Relaxed point defects in La2ZnTe2O2 (P-4m2)

Each is one defect in a periodic cell, named by the atoms that it adds and removes. Nearby atoms may have rearranged, and its site needn't be the most stable one. Unless it was free, the lattice is the bulk crystal's, which may come from another functional.

One O vacancy (La16O15Te16Zn8, charge +1, atomic moments summing to 0.3 μB), relaxed in r2SCAN:
55
Lattice="-8.3613 -8.3613 0 8.3613 -8.3613 0 0 -8.3613 9.4994" pbc="T T T"
O -2.096 -14.633 0.01
O -2.079 -6.272 0.015
La -0.118 -14.632 1.231
La -4.181 -10.455 1.17
La -0.002 -10.452 1.169
La 4.181 -10.451 1.168
La -4.054 -6.272 1.235
La 0.02 -6.273 1.182
La 4.162 -6.272 1.18
La -0.002 -2.092 1.171
Te -2.104 -16.722 3.125
Te 2.092 -16.69 3.063
Te 2.093 -12.57 3.06
Te -6.272 -12.541 3.118
Te -2.1 -12.544 3.126
Te 6.276 -12.53 3.123
Te -2.087 -8.375 3.121
Te 2.089 -8.368 3.117
Zn 0.018 -16.707 4.722
Zn 4.164 -16.71 4.728
Zn 0.024 -12.552 4.72
Zn 4.164 -12.551 4.727
Zn -4.194 -16.704 4.76
Zn -8.353 -12.55 4.754
Zn -4.192 -12.558 4.761
Zn 0.01 -8.35 4.752
Te -0.007 -18.8 6.37
Te -4.216 -14.633 6.438
Te -0.009 -14.63 6.372
Te 4.188 -14.63 6.375
Te -0.004 -10.462 6.369
Te 4.183 -10.46 6.371
Te -4.176 -10.442 6.372
Te 0.034 -6.272 6.423
La 2.093 -20.781 8.247
La -6.267 -16.845 8.25
La -2.09 -20.904 8.312
La -2.088 -16.725 8.313
La 2.092 -16.704 8.301
La 6.273 -16.724 8.313
La 2.092 -12.561 8.302
La -2.087 -12.541 8.313
O 0.038 -20.943 9.494
O -2.088 -18.815 9.494
O 2.092 -18.804 9.476
O -8.323 -16.685 9.496
O -4.222 -16.685 9.493
O -0.002 -16.724 9.493
O 4.181 -16.724 9.49
O 2.092 -14.633 9.494
O -4.222 -12.582 9.49
O -0.002 -12.543 9.494
O 4.181 -12.542 9.492
O -2.087 -10.453 9.494
O 2.092 -10.462 9.478

One Te vacancy (La16O16Te15Zn8, charge +2), relaxed in r2SCAN:
55
Lattice="-8.3613 -8.3613 0 8.3613 -8.3613 0 0 -8.3613 9.4994" pbc="T T T"
O -4.192 -12.54 0.032
O 4.191 -12.54 0.024
O -2.101 -10.457 0.007
O 2.104 -10.459 0.009
O 6.26 -10.45 0.004
O -6.259 -10.448 0.009
O -4.172 -8.366 0.028
O 4.17 -8.366 0.033
O -6.251 -6.272 0.017
O 6.253 -6.272 0.019
La -0.003 -10.445 1.134
La -0.004 -2.101 1.134
La -0.002 -14.635 1.175
La -4.182 -10.451 1.228
La 4.181 -10.458 1.227
La -4.148 -6.271 1.176
La -0.002 -6.272 1.152
La 4.148 -6.272 1.181
Te -2.096 -16.705 3.124
Te 2.095 -16.699 3.127
Te -2.095 -12.564 3.127
Te 2.091 -12.568 3.13
Te -6.284 -12.539 3.128
Te 6.279 -12.546 3.126
Te -2.083 -8.36 3.124
Te 2.079 -8.365 3.128
Zn 0.002 -17.311 4.435
Zn 0 -11.956 4.439
Zn -4.195 -12.531 4.757
Zn 4.195 -12.536 4.756
Zn -4.165 -8.37 4.756
Zn 4.168 -8.373 4.756
Zn -0.001 -8.325 4.753
Zn -0.002 -4.213 4.757
Te -4.018 -14.635 6.365
Te 4.018 -14.635 6.367
Te -4.184 -10.45 6.379
Te 4.178 -10.454 6.379
Te -0.001 -6.274 6.404
Te 0.001 -18.8 6.463
Te 0.005 -10.463 6.463
La -2.109 -20.92 8.335
La 2.108 -20.922 8.334
La -2.135 -16.773 8.343
La 2.136 -16.775 8.347
La -6.253 -16.707 8.336
La 6.253 -16.708 8.334
La -2.135 -12.494 8.335
La 2.135 -12.493 8.346
O -0.001 -16.708 9.424
O -2.069 -14.631 9.437
O 2.072 -14.633 9.447
O -0.001 -12.559 9.421
O -0.003 -20.905 9.486
O -0.003 -8.364 9.487

One Te vacancy (La16O16Te15Zn8, charge -2), relaxed in r2SCAN:
55
Lattice="-8.3613 -8.3613 0 8.3613 -8.3613 0 0 -8.3613 9.4994" pbc="T T T"
O -0.005 -16.699 0.05
O -0.003 -12.572 0.05
La -4.166 -6.274 1.114
La -0.008 -6.277 1.109
La 4.165 -6.273 1.113
La -0.005 -14.636 1.241
La -4.18 -10.455 1.163
La -0.007 -10.481 1.187
La 4.18 -10.453 1.163
La -0.007 -2.065 1.187
Te -2.067 -16.724 3.103
Te 2.057 -16.711 3.099
Te -6.278 -12.552 3.087
Te -2.069 -12.541 3.096
Te 2.067 -12.547 3.091
Te 6.277 -12.545 3.084
Te -2.091 -8.35 3.084
Te 2.084 -8.346 3.089
Zn 0.001 -20.869 4.732
Zn -4.132 -12.542 4.683
Zn 4.133 -12.549 4.68
Zn -4.234 -8.356 4.676
Zn -0.003 -8.395 4.729
Zn 4.229 -8.365 4.683
Zn 0.039 -16.006 5.409
Zn 0.041 -13.218 5.372
Te -4.087 -14.637 6.341
Te 4.078 -14.637 6.338
Te 4.173 -10.458 6.334
Te -4.186 -10.448 6.332
Te -0.001 -6.274 6.32
Te -0.003 -18.981 6.506
Te 0 -10.288 6.498
La -2.064 -16.778 8.241
La 2.057 -16.781 8.25
La -2.064 -12.492 8.24
La -2.073 -20.918 8.31
La 2.074 -20.913 8.314
La -6.288 -16.72 8.319
La 6.289 -16.717 8.31
La 2.057 -12.49 8.251
O -4.137 -16.736 9.443
O -0.009 -16.735 9.442
O 4.141 -16.723 9.424
O -2.035 -14.635 9.373
O 2.031 -14.635 9.383
O -4.136 -12.534 9.441
O -0.009 -12.537 9.446
O 4.14 -12.545 9.424
O -2.093 -18.824 9.486
O 2.091 -18.823 9.487
O -6.254 -14.635 9.464
O 6.265 -14.636 9.472
O -2.093 -10.448 9.489
O 2.091 -10.449 9.491

One Te vacancy (La16O16Te15Zn8, charge -1, atomic moments summing to 0.5 μB), relaxed in r2SCAN:
55
Lattice="-8.3613 -8.3613 0 8.3613 -8.3613 0 0 -8.3613 9.4994" pbc="T T T"
O -0.003 -16.719 0.012
O -0.003 -12.553 0.016
O -6.268 -10.452 0.001
O -2.098 -10.459 0.001
O 2.096 -10.457 0.003
O 6.264 -10.45 0.001
La -4.186 -6.275 1.135
La -0.006 -6.274 1.139
La 4.183 -6.275 1.137
La -0.004 -14.636 1.191
La -4.182 -10.454 1.185
La -0.006 -10.472 1.189
La 4.182 -10.452 1.186
La -0.007 -2.074 1.191
Te -2.04 -16.697 3.133
Te 2.041 -16.692 3.121
Te -2.047 -12.557 3.124
Te 2.047 -12.56 3.119
Te -6.275 -12.547 3.108
Te 6.271 -12.55 3.105
Te -2.089 -8.353 3.108
Te 2.087 -8.355 3.108
Zn -4.137 -12.544 4.699
Zn 4.14 -12.547 4.7
Zn -4.226 -8.359 4.696
Zn 4.225 -8.362 4.697
Zn -0.001 -20.826 4.756
Zn 0.001 -8.446 4.756
Zn 0.031 -15.943 5.118
Zn 0.019 -13.269 5.087
Te 4.073 -14.636 6.35
Te -4.187 -10.45 6.346
Te 4.172 -10.455 6.347
Te 0 -6.277 6.328
Te -0.002 -18.825 6.431
Te -4.076 -14.636 6.351
Te 0 -10.461 6.423
La -2.076 -20.901 8.3
La 2.075 -20.898 8.305
La -2.087 -16.771 8.282
La 2.082 -16.774 8.29
La -6.286 -16.734 8.305
La 6.284 -16.73 8.301
La -2.089 -12.5 8.285
La 2.084 -12.498 8.292
O -2.05 -14.635 9.404
O 2.047 -14.635 9.413
O -4.16 -16.739 9.466
O -0.007 -16.723 9.452
O 4.161 -16.729 9.456
O -6.258 -14.636 9.456
O 6.266 -14.636 9.464
O -4.159 -12.53 9.468
O -0.006 -12.547 9.452
O 4.161 -12.541 9.457

One La vacancy (La15O16Te16Zn8, charge -3), relaxed in r2SCAN:
55
Lattice="-8.3613 -8.3613 0 8.3613 -8.3613 0 0 -8.3613 9.4994" pbc="T T T"
O -4.22 -12.522 0.03
O 4.216 -12.52 0.036
O -6.25 -10.487 0.033
O 6.249 -10.483 0.031
O -2.112 -10.426 0.031
O 2.11 -10.424 0.034
O -4.148 -8.392 0.033
O -0.004 -8.36 0.011
O 4.141 -8.389 0.031
O -2.075 -6.276 0.01
O 2.075 -6.275 0.01
O -0.004 -4.188 0.01
La -4.183 -10.459 1.2
La -0.004 -10.5 1.172
La 4.178 -10.454 1.2
La -4.223 -6.274 1.181
La -0.003 -6.273 1.177
La 4.216 -6.274 1.187
La -0.003 -2.048 1.174
Te -2.116 -16.691 3.08
Te 2.116 -16.692 3.083
Te -2.11 -12.573 3.078
Te 2.111 -12.567 3.079
Te -6.283 -12.545 3.154
Te 6.278 -12.544 3.155
Te -2.082 -8.361 3.154
Te 2.076 -8.362 3.154
Zn -4.13 -16.759 4.74
Zn 4.132 -16.76 4.741
Zn 0 -16.684 4.659
Zn 0 -12.583 4.66
Zn -4.125 -12.509 4.738
Zn 4.127 -12.508 4.74
Zn 0.001 -20.876 4.783
Zn 0.001 -8.394 4.786
Te -0.004 -18.747 6.35
Te -4.152 -14.635 6.343
Te 4.155 -14.635 6.345
Te 0.001 -14.635 6.369
Te -4.186 -10.458 6.423
Te 0 -10.526 6.352
Te 4.176 -10.451 6.424
Te -0.002 -6.273 6.387
La -2.103 -16.741 8.345
La 2.101 -16.742 8.346
La -2.105 -12.532 8.346
La 2.1 -12.531 8.346
La -2.052 -20.963 8.392
La 2.051 -20.962 8.392
La -6.31 -16.675 8.393
La 6.309 -16.672 8.391
O 0 -20.675 9.332
O -0.002 -8.599 9.334
O -6.027 -14.636 9.352
O 6.026 -14.636 9.358

One La vacancy (La15O16Te16Zn8, charge -2, atomic moments summing to 0.6 μB), relaxed in r2SCAN:
55
Lattice="-8.3613 -8.3613 0 8.3613 -8.3613 0 0 -8.3613 9.4994" pbc="T T T"
O -4.22 -12.523 0.03
O 4.213 -12.52 0.031
O -6.249 -10.486 0.029
O 6.248 -10.482 0.029
O -2.113 -10.43 0.029
O 2.112 -10.427 0.029
O -4.148 -8.39 0.032
O -0.003 -8.362 0.008
O 4.141 -8.388 0.029
O -2.075 -6.275 0.007
O 2.073 -6.275 0.007
O -0.003 -4.187 0.008
La -4.185 -10.456 1.18
La -0.002 -10.5 1.152
La 4.176 -10.455 1.181
La -4.216 -6.274 1.163
La -0.004 -6.274 1.158
La 4.205 -6.275 1.166
La -0.002 -2.047 1.151
Te -2.103 -16.67 3.099
Te 2.102 -16.683 3.101
Te -2.096 -12.592 3.095
Te 2.097 -12.583 3.094
Te -6.286 -12.536 3.16
Te 6.282 -12.532 3.166
Te -2.079 -8.372 3.171
Te 2.077 -8.365 3.163
Zn -4.137 -16.75 4.748
Zn 0 -16.677 4.697
Zn 0.002 -12.59 4.696
Zn -4.134 -12.519 4.743
Zn 4.131 -12.512 4.745
Zn 0.003 -20.869 4.798
Zn 4.135 -16.757 4.751
Zn 0.004 -8.4 4.801
Te -4.156 -14.634 6.346
Te 4.164 -14.634 6.341
Te -0.005 -18.743 6.357
Te 0 -14.633 6.385
Te -4.177 -10.465 6.409
Te -0.007 -10.531 6.358
Te 4.177 -10.451 6.409
Te -0.003 -6.273 6.378
La -2.102 -16.743 8.341
La 2.1 -16.743 8.339
La -2.102 -12.53 8.341
La 2.1 -12.531 8.34
La -2.049 -20.968 8.383
La 2.047 -20.966 8.382
La -6.313 -16.67 8.384
La 6.312 -16.666 8.385
O -0.002 -20.677 9.328
O -0.001 -8.595 9.327
O -6.028 -14.636 9.353
O 6.027 -14.636 9.362

One Zn vacancy (La16O16Te16Zn7, charge -2), relaxed in r2SCAN:
55
Lattice="-8.3613 -8.3613 0 8.3613 -8.3613 0 0 -8.3613 9.4994" pbc="T T T"
O -2.085 -10.441 0.01
O 2.083 -10.439 0.008
O 8.358 -8.36 0
O -2.086 -6.278 0.009
O 2.083 -6.279 0.009
O -0.003 -12.563 0.072
O -0.004 -4.155 0.073
La -0.003 -14.66 1.225
La -4.196 -10.423 1.155
La -0.004 -10.442 1.172
La 4.185 -10.424 1.156
La -4.197 -6.297 1.155
La -0.004 -6.278 1.171
La 4.186 -6.294 1.156
La -0.005 -2.057 1.224
Te -2.143 -16.723 3.017
Te 2.132 -16.722 3.016
Te -6.272 -12.55 3.118
Te -2.091 -12.529 3.12
Te 2.086 -12.528 3.123
Te 6.265 -12.548 3.114
Te -2.088 -8.364 3.12
Te 2.079 -8.362 3.123
Zn -4.111 -16.718 4.699
Zn 4.102 -16.716 4.699
Zn -4.179 -12.541 4.748
Zn 4.181 -12.54 4.748
Zn -0.003 -8.359 4.747
Zn -0.002 -20.821 4.779
Zn -0.001 -12.607 4.794
Te -4.195 -14.629 6.384
Te 4.186 -14.629 6.384
Te -4.175 -10.446 6.379
Te -0.001 -10.439 6.38
Te 4.168 -10.447 6.381
Te -0.002 -6.272 6.372
Te 0 -18.874 6.487
Te 0 -14.569 6.489
La -2.066 -20.892 8.334
La 2.065 -20.892 8.331
La -6.282 -16.721 8.315
La -2.06 -16.72 8.261
La 2.057 -16.723 8.261
La 6.277 -16.72 8.316
La 2.064 -12.55 8.333
La -2.067 -12.55 8.334
O -4.161 -16.721 9.419
O 4.153 -16.721 9.42
O 4.175 -20.902 9.497
O -0.005 -16.721 9.486
O -6.282 -14.635 9.483
O 6.28 -14.637 9.485
O 4.176 -12.539 9.496
O -2.082 -10.443 9.487
O 2.081 -10.444 9.483

One interstitial O atom (La16O17Te16Zn8, charge -2), relaxed in r2SCAN:
57
Lattice="-8.3613 -8.3613 0 8.3613 -8.3613 0 0 -8.3613 9.4994" pbc="T T T"
O 0.016 -12.506 0.019
O -2.053 -10.444 0
O 2.093 -10.448 0
O 0.015 -8.375 0.044
O -2.075 -6.272 0.024
O 2.114 -6.272 0.032
O 0.016 -4.169 0.043
O -2.054 -2.102 -0.001
O 2.092 -2.098 0.001
O 0.016 -0.04 0.017
La -4.165 -10.451 1.15
La 4.196 -10.455 1.15
La 0.016 -10.452 1.205
La -4.181 -6.272 1.166
La 0.014 -6.272 1.185
La 4.21 -6.273 1.175
La 0.014 -2.092 1.204
La 0.015 -14.636 1.274
Te -2.246 -16.881 3.093
Te 2.273 -16.862 3.093
Te -6.298 -12.56 3.126
Te 6.317 -12.565 3.118
Te -2.247 -12.379 3.09
Te 2.271 -12.394 3.102
Te -2.043 -8.332 3.123
Te 2.062 -8.339 3.129
O -0.013 -14.633 3.446
Zn 0.014 -16.283 4.47
Zn 0.007 -12.981 4.473
Zn 0.006 -20.858 4.789
Zn -4.228 -12.505 4.763
Zn 4.263 -12.511 4.773
Zn -4.103 -8.393 4.771
Zn 0.005 -8.408 4.795
Zn 4.133 -8.398 4.764
Te 0.016 -18.749 6.337
Te 0.017 -10.521 6.34
Te -4.159 -14.634 6.367
Te 4.21 -14.634 6.379
Te -4.163 -10.452 6.438
Te 4.198 -10.455 6.436
Te 0.019 -6.271 6.4
Te 0.025 -14.636 6.631
La -2.046 -20.905 8.336
La 2.083 -20.906 8.33
La -6.278 -16.725 8.331
La -2.057 -16.727 8.323
La 2.096 -16.729 8.325
La 6.315 -16.724 8.336
La -2.057 -12.541 8.323
La 2.097 -12.539 8.325
O -4.158 -16.722 9.464
O 4.189 -16.722 9.468
O -6.216 -14.634 9.468
O 6.256 -14.634 9.482
O -4.158 -12.545 9.465
O 4.19 -12.545 9.469

One interstitial Te atom (La16O16Te17Zn8, charge -2), loosely relaxed in r2SCAN:
57
Lattice="-8.3613 -8.3613 0 8.3613 -8.3613 0 0 -8.3613 9.4994" pbc="T T T"
O 4.173 -12.562 0.022
O -4.217 -12.491 0.008
La -0.125 -14.559 0.994
La -4.245 -10.38 1.135
La -0.018 -10.377 1.072
La 4.162 -10.434 1.079
La -4.231 -6.283 1.08
La 0.029 -6.325 1.082
La 4.145 -6.27 1.075
La -0.048 -2.059 1.067
Te -2.133 -8.284 2.549
Te 1.69 -16.452 2.689
Te -2.29 -16.689 3.023
Te -6.266 -12.547 3.044
Te 2.084 -12.497 3.007
Te 6.281 -12.525 3.015
Te -2.112 -12.472 3.058
Te 1.765 -8.345 3.233
Zn -0.198 -16.703 4.638
Zn 0.011 -12.538 4.641
Zn 4.179 -12.454 4.633
Zn 3.967 -8.359 4.638
Zn -0.001 -4.178 4.649
Te 3.175 -17.635 4.725
Zn -4.172 -12.676 4.692
Zn -0.505 -8.375 5.069
Zn -2.88 -8.106 5.098
Te -0.09 -18.805 6.27
Te -4.185 -14.716 6.326
Te 0.005 -14.641 6.254
Te 4.149 -10.407 6.287
Te 4.219 -14.374 6.395
Te 0.082 -10.613 6.424
Te 0.068 -6.091 6.431
Te -4.005 -10.866 6.678
La 2.126 -16.733 8.121
La -2.148 -20.834 8.232
La -6.323 -16.707 8.203
La -2.122 -16.72 8.233
La 6.248 -16.72 8.156
La 2.071 -20.905 8.301
La -2.023 -12.604 8.329
La 2.109 -12.52 8.271
O -4.267 -16.706 9.338
O 0.037 -16.717 9.275
O -0.076 -8.335 9.336
O -0.052 -20.822 9.442
O -2.143 -18.78 9.392
O 2.081 -18.775 9.429
O 4.152 -16.717 9.386
O 2.107 -14.662 9.392
O -6.324 -14.613 9.399
O -2.087 -14.646 9.379
O 6.186 -14.592 9.403
O 2.053 -10.425 9.418
O 0.034 -12.569 9.494
O -2.103 -10.454 9.46

One interstitial Te atom (La16O16Te17Zn8, charge -1, atomic moments summing to 0.5 μB), loosely relaxed in r2SCAN:
57
Lattice="-8.3613 -8.3613 0 8.3613 -8.3613 0 0 -8.3613 9.4994" pbc="T T T"
O -4.233 -12.475 0.001
O -4.204 -4.219 0.017
La -0.135 -14.553 1.008
La 0 -10.401 1.06
La 4.145 -10.442 1.085
La -4.234 -6.269 1.11
La 0.054 -6.306 1.07
La 4.13 -6.267 1.082
La -0.057 -2.06 1.091
La -4.251 -10.39 1.176
Te 1.704 -16.444 2.69
Te -2.007 -8.276 2.711
Te -2.262 -16.699 3.017
Te 2.059 -12.48 3.005
Te 6.254 -12.516 3.011
Te -6.304 -12.581 3.051
Te -2.132 -12.475 3.061
Te 1.944 -8.35 3.103
Zn -0.186 -16.675 4.634
Zn -0.006 -12.536 4.646
Zn 4.156 -12.448 4.617
Zn -4.191 -12.683 4.695
Te -5.187 -9.334 4.702
Zn 4.04 -8.364 4.668
Zn -0.042 -4.175 4.658
Zn -0.256 -8.349 4.797
Zn -2.971 -8.041 5.108
Te -0.101 -18.799 6.272
Te -4.213 -14.717 6.349
Te -0.002 -14.623 6.28
Te 0 -10.497 6.335
Te 4.135 -10.42 6.301
Te -0.006 -6.205 6.346
Te 4.197 -14.39 6.38
Te -3.987 -10.868 6.7
La 2.118 -16.737 8.127
La -2.171 -20.825 8.244
La -6.317 -16.71 8.248
La -2.126 -16.722 8.241
La 6.235 -16.728 8.212
La 2.068 -20.921 8.273
La -2.042 -12.62 8.344
La 2.097 -12.497 8.257
O 0.03 -16.719 9.302
O -0.06 -20.84 9.397
O -2.146 -18.764 9.442
O 2.074 -18.801 9.41
O -4.237 -16.705 9.42
O 4.139 -16.719 9.397
O -2.092 -14.667 9.435
O -6.326 -14.614 9.398
O 2.107 -14.642 9.369
O 6.178 -14.586 9.404
O 2.051 -10.425 9.428
O -0.084 -8.335 9.358
O 0.03 -12.551 9.46
O -2.107 -10.463 9.466

One interstitial La atom (La17O16Te16Zn8, charge +3), loosely relaxed in r2SCAN:
57
Lattice="-8.3613 -8.3613 0 8.3613 -8.3613 0 0 -8.3613 9.4994" pbc="T T T"
O -4.181 -8.393 0.016
O -0.004 -8.425 0.037
O -4.186 -4.212 0.017
O -0.004 -4.179 0.026
O -2.136 -6.301 0.066
O 2.127 -6.301 0.057
La -0.012 -14.665 0.807
La -0.006 -10.509 1.031
La -0.006 -2.096 1.011
La -4.178 -10.495 1.134
La 4.178 -10.476 1.138
La 4.149 -6.303 1.149
La -4.155 -6.304 1.161
La -0.003 -6.299 1.164
Te 2.094 -16.873 3.077
Te -2.037 -16.799 3.096
Te -6.278 -12.546 3.106
Te -2.037 -12.532 3.106
Te 2.079 -12.486 3.087
Te 6.299 -12.533 3.102
Te -2.062 -8.435 3.1
Te 2.091 -8.419 3.098
La 0.097 -14.706 4.195
Zn -0.005 -17.985 4.268
Zn -0.001 -11.426 4.313
Zn -4.239 -12.588 4.747
Zn 4.275 -12.545 4.745
Zn -4.08 -8.438 4.747
Zn 4.126 -8.405 4.745
Zn 0.022 -8.313 4.738
Zn 0.007 -4.285 4.746
Te -4.11 -14.676 6.328
Te 4.067 -14.672 6.281
Te -4.174 -10.506 6.338
Te 4.189 -10.479 6.342
Te -0.011 -6.301 6.375
Te 0.006 -18.913 6.54
Te 0.005 -10.396 6.538
Te -0.038 -14.662 7.015
La -2.162 -20.938 8.216
La 2.159 -20.938 8.232
La 6.19 -16.753 8.213
La -6.193 -16.746 8.23
La -2.116 -16.766 8.346
La 2.101 -16.767 8.341
La -2.123 -12.559 8.342
La 2.108 -12.558 8.334
O -0.007 -20.93 9.32
O -0.008 -8.396 9.308
O -6.217 -14.664 9.422
O 6.213 -14.666 9.4
O -2.124 -10.451 9.448
O 2.122 -10.458 9.449
O -2.116 -18.879 9.452
O 2.115 -18.871 9.459
O 4.175 -16.748 9.497
O 4.179 -12.582 9.496

One interstitial La atom (La17O16Te16Zn8, charge +2, atomic moments summing to 0.5 μB), loosely relaxed in r2SCAN:
57
Lattice="-8.3613 -8.3613 0 8.3613 -8.3613 0 0 -8.3613 9.4994" pbc="T T T"
O 0.001 -8.422 0.053
O -2.13 -6.304 0.066
O 2.135 -6.305 0.068
O 0.002 -4.181 0.052
La 0 -14.669 0.82
La -0.001 -10.511 1.037
La -4.183 -10.481 1.142
La 4.188 -10.485 1.143
La -4.169 -6.304 1.144
La 4.172 -6.306 1.139
La -0.002 -2.094 1.061
La 0.002 -6.3 1.171
Te -2.063 -16.764 3.092
Te 2.066 -16.756 3.094
Te -6.251 -12.573 3.109
Te 6.258 -12.576 3.114
Te -2.03 -12.529 3.106
Te 2.038 -12.543 3.103
Te -2.08 -8.42 3.117
Te 2.08 -8.424 3.118
Zn 0.007 -18.189 4.115
La 0 -14.698 4.23
Zn 0.012 -11.249 4.205
Zn -4.219 -12.583 4.746
Zn 4.225 -12.585 4.747
Zn -4.131 -8.406 4.747
Zn 4.135 -8.406 4.745
Zn 0.01 -4.242 4.735
Zn 0.001 -8.356 4.755
Te -4.094 -14.673 6.335
Te 4.095 -14.673 6.339
Te -4.174 -10.495 6.338
Te 4.18 -10.492 6.339
Te 0.006 -6.3 6.358
Te 0.006 -18.869 6.534
Te 0.007 -10.441 6.549
Te 0.003 -14.661 7.042
La -2.144 -20.926 8.214
La 2.152 -20.926 8.219
La -6.205 -16.761 8.224
La 6.213 -16.761 8.217
La -2.102 -16.765 8.343
La 2.108 -16.77 8.345
La -2.105 -12.563 8.349
La 2.111 -12.559 8.351
O -0.001 -20.937 9.324
O -0.001 -8.394 9.317
O -6.222 -14.663 9.392
O 6.233 -14.663 9.389
O -2.117 -18.87 9.457
O 2.128 -18.872 9.462
O -4.181 -16.755 9.493
O 4.184 -16.756 9.491
O -4.185 -12.572 9.494
O 4.19 -12.573 9.493
O -2.119 -10.459 9.451
O 2.128 -10.456 9.458

O in place of one La atom (La15O17Te16Zn8, charge +1), loosely relaxed in r2SCAN:
56
Lattice="-8.3613 -8.3613 0 8.3613 -8.3613 0 0 -8.3613 9.4994" pbc="T T T"
O 2.043 -6.272 0.01
O -4.249 -12.502 0.071
O 4.249 -12.516 0.088
O -2.119 -10.48 0.1
O 2.089 -10.471 0.105
O -6.27 -10.434 0.105
O 6.239 -10.427 0.101
O -4.112 -8.389 0.085
O 0.007 -8.412 0.087
O 4.113 -8.404 0.071
O -5.985 -6.275 0.119
O -2 -6.27 0.061
O 0.008 -4.13 0.089
La 4.092 -6.273 1.124
La -0.001 -1.985 1.149
La -0.001 -10.554 1.156
La 4.149 -10.467 1.166
La -4.212 -10.435 1.165
La -4.06 -6.273 1.187
La 0.021 -6.273 1.199
Te 6.199 -12.331 3.146
Te -6.255 -12.427 3.214
Te -2.161 -8.557 3.151
Te 2.101 -8.468 3.215
Te -2.056 -16.095 3.311
Te 2.011 -16.103 3.321
Te -2.055 -13.166 3.301
Te 2.005 -13.148 3.312
Zn -0.058 -20.735 4.685
Zn -0.062 -8.53 4.69
Zn 4.179 -12.559 4.848
Zn 4.181 -16.711 4.851
Zn -4.235 -16.636 4.904
Zn -4.234 -12.635 4.905
Zn -0.022 -16.573 4.977
Zn -0.028 -12.693 4.97
Te -0.435 -6.271 6.095
Te -0.012 -18.74 6.367
Te 4.218 -14.638 6.447
Te -4.217 -10.474 6.392
Te -0.023 -10.536 6.366
Te 4.15 -10.438 6.393
Te -4.038 -14.637 6.554
Te 0.046 -14.634 6.676
O -7.122 -14.625 7.091
La 2.038 -21.104 8.422
La -2.091 -20.974 8.422
La -2.083 -16.767 8.405
La 2.08 -16.798 8.387
La 6.269 -16.657 8.419
La -6.322 -16.521 8.419
La -2.083 -12.497 8.404
La 2.081 -12.468 8.384
O -0.034 -20.722 9.342
O -0.034 -8.546 9.33
O 5.988 -14.636 9.422

O in place of one La atom (La15O17Te16Zn8, charge -3), loosely relaxed in r2SCAN:
56
Lattice="-8.3613 -8.3613 0 8.3613 -8.3613 0 0 -8.3613 9.4994" pbc="T T T"
O -4.171 -12.56 0.088
O 4.274 -12.516 0.085
O -6.194 -10.504 0.079
O 6.297 -10.484 0.08
O -2.062 -10.441 0.084
O 2.17 -10.418 0.077
O -4.087 -8.401 0.087
O 0.04 -8.364 0.067
O 4.192 -8.361 0.088
O -2.022 -6.279 0.061
O 2.113 -6.28 0.05
O 0.039 -4.194 0.065
O -2.154 -14.64 0.224
La -4.12 -10.481 1.234
La 0.038 -10.519 1.21
La 4.244 -10.441 1.237
La -4.156 -6.278 1.223
La 0.046 -6.278 1.224
La 0.035 -2.04 1.209
La 4.269 -6.28 1.308
Te 2.119 -16.707 3.068
Te 2.116 -12.568 3.065
Te -2.082 -16.728 3.18
Te 6.344 -12.551 3.215
Te -6.241 -12.528 3.205
Te -2.078 -12.545 3.167
Te -2.017 -8.353 3.209
Te 2.118 -8.375 3.203
Zn 0.045 -16.718 4.712
Zn 0.042 -12.554 4.712
Zn 4.158 -12.371 4.651
Zn -4.2 -8.543 4.655
Zn -4.107 -16.764 4.816
Zn -4.098 -12.507 4.811
Zn 0.063 -20.883 4.853
Zn 0.062 -8.391 4.855
Te 3.788 -14.639 6.078
Te 0.048 -18.757 6.408
Te -4.081 -14.636 6.411
Te 0.001 -14.638 6.388
Te 0.049 -10.524 6.413
Te 0.163 -6.277 6.427
Te 4.243 -10.497 6.483
Te -4.123 -10.421 6.486
O 5.325 -14.639 7.273
La 2.112 -20.966 8.445
La -2.05 -16.763 8.401
La -6.25 -16.678 8.446
La 2.138 -16.747 8.419
La -2.05 -12.521 8.399
La 2.139 -12.535 8.419
La -1.999 -21.085 8.477
La 6.362 -16.555 8.481
O 0.078 -20.69 9.387
O -5.958 -14.641 9.408
O 0.078 -8.59 9.388

O in place of one La atom (La15O17Te16Zn8, charge -5), loosely relaxed in r2SCAN:
56
Lattice="-8.3613 -8.3613 0 8.3613 -8.3613 0 0 -8.3613 9.4994" pbc="T T T"
O -4.134 -8.442 0.039
O 4.129 -8.431 0.04
O -4.229 -12.56 0.091
O 4.236 -12.56 0.101
O -6.258 -10.544 0.098
O 6.269 -10.536 0.099
O -2.057 -10.443 0.084
O 2.065 -10.445 0.084
O 0.006 -8.353 0.123
O -2.052 -6.297 0.084
O 2.06 -6.29 0.086
O 0.001 -4.218 0.108
O 0 -12.417 0.35
La -4.161 -10.501 1.207
La 4.164 -10.497 1.208
La -4.223 -6.309 1.191
La 4.225 -6.302 1.189
La 0.005 -10.482 1.347
La 0.002 -6.286 1.283
La 0.004 -2.102 1.274
Te -2.153 -16.652 3.036
Te 2.177 -16.674 3.051
Te -2.16 -12.608 3.157
Te 2.163 -12.602 3.161
Te -2.152 -8.44 3.153
Te 2.16 -8.437 3.161
Te -6.341 -12.58 3.314
Te 6.349 -12.568 3.312
Zn 0.011 -16.373 4.509
Zn 0.003 -12.649 4.665
Zn 0.007 -8.719 4.672
Zn -4.083 -16.779 4.809
Zn 4.111 -16.797 4.823
Zn -4.162 -12.563 4.825
Zn 4.176 -12.562 4.816
Zn 0.006 -20.853 5.214
Te 0.007 -18.275 6.158
Te 0.018 -6.787 6.234
Te -4.158 -14.685 6.434
Te 4.168 -14.683 6.428
Te -0.005 -10.686 6.392
Te 0.002 -14.554 6.473
Te -4.216 -10.503 6.501
Te 4.209 -10.489 6.48
O 0.003 -20.892 7.18
La -2.05 -16.773 8.401
La 2.063 -16.772 8.395
La -6.326 -16.729 8.429
La 6.343 -16.724 8.436
La -2.101 -12.57 8.413
La 2.106 -12.57 8.404
La -1.848 -21.001 8.497
La 1.852 -21.006 8.491
O -6.055 -14.713 9.411
O 6.067 -14.715 9.415
O 0.009 -8.662 9.44
